Relaxed crystal structures

Sc4ZrN4 (I4/m), relaxed in r2SCAN+rVV10:
{"group": "I4/m", "cell": {"a": 7.177, "c": 4.49}, "sites": [["Sc", "8h", 0.1869, 0.3911, 0], ["Zr", "2a", 0, 0, 0], ["N", "8h", 0.0984, 0.7031, 0]]}

ScVGe (I4/mmm), relaxed in r2SCAN+rVV10:
{"group": "I4/mmm", "cell": {"a": 3.84, "c": 14.282}, "sites": [["Sc", "4e", 0, 0, 0.1697], ["V", "4c", 0, 0.5, 0], ["Ge", "4e", 0, 0, 0.3696]]}

ScVGe (I4/mmm), no spin, relaxed in r2SCAN+rVV10:
{"group": "I4/mmm", "cell": {"a": 3.742, "c": 14.468}, "sites": [["Sc", "4e", 0, 0, 0.173], ["V", "4c", 0, 0.5, 0], ["Ge", "4e", 0, 0, 0.3728]]}

Sc4AuGa3 (P4/mmm), relaxed in r2SCAN+rVV10:
{"group": "P4/mmm", "cell": {"a": 3.363, "c": 13.218}, "sites": [["Sc", "2g", 0, 0, 0.1267], ["Sc", "2g", 0, 0, 0.3761], ["Au", "1c", 0.5, 0.5, 0], ["Ga", "1d", 0.5, 0.5, 0.5], ["Ga", "2h", 0.5, 0.5, 0.2525]]}

Sc4AuGa3 (Pm), relaxed in r2SCAN+rVV10:
{"group": "Pm", "cell": {"a": 7.255, "b": 4.14, "c": 5.53, "beta": 109.04}, "sites": [["Sc", "1a", 0.069, 0, 0.276], ["Sc", "1a", 0.5645, 0, 0.2792], ["Sc", "1b", 0.9286, 0.5, 0.6896], ["Sc", "1b", 0.4128, 0.5, 0.696], ["Au", "1a", 0.2031, 0, 0.8217], ["Ga", "1a", 0.7046, 0, 0.8269], ["Ga", "1b", 0.7812, 0.5, 0.1377], ["Ga", "1b", 0.2855, 0.5, 0.1539]]}

Sc2Te (C2/m), relaxed in r2SCAN+rVV10:
{"group": "C2/m", "cell": {"a": 11.159, "b": 4.005, "c": 9.621, "beta": 95.34}, "sites": [["Sc", "4i", 0.0367, 0, 0.3048], ["Sc", "4i", 0.3394, 0, 0.0805], ["Sc", "4i", 0.3577, 0, 0.4558], ["Te", "4i", 0.2589, 0, 0.7358], ["Te", "2a", 0, 0, 0]]}

Sc6Te2Se (Pnma), relaxed in r2SCAN+rVV10:
{"group": "Pnma", "cell": {"a": 19.665, "b": 3.885, "c": 10.523}, "sites": [["Sc", "4c", 0.0115, 0.25, 0.1072], ["Sc", "4c", 0.1069, 0.25, 0.8412], ["Sc", "4c", 0.1597, 0.25, 0.5204], ["Sc", "4c", 0.2681, 0.25, 0.2477], ["Sc", "4c", 0.3606, 0.25, 0.578], ["Sc", "4c", 0.4625, 0.25, 0.8736], ["Se", "4c", 0.1241, 0.25, 0.2714], ["Te", "4c", 0.2371, 0.25, 0.9632], ["Te", "4c", 0.4261, 0.25, 0.1443]]}

ScTiSb (I4/mmm), relaxed in r2SCAN+rVV10:
{"group": "I4/mmm", "cell": {"a": 4.039, "c": 15.329}, "sites": [["Sc", "4e", 0, 0, 0.1732], ["Ti", "4c", 0, 0.5, 0], ["Sb", "4e", 0, 0, 0.3651]]}
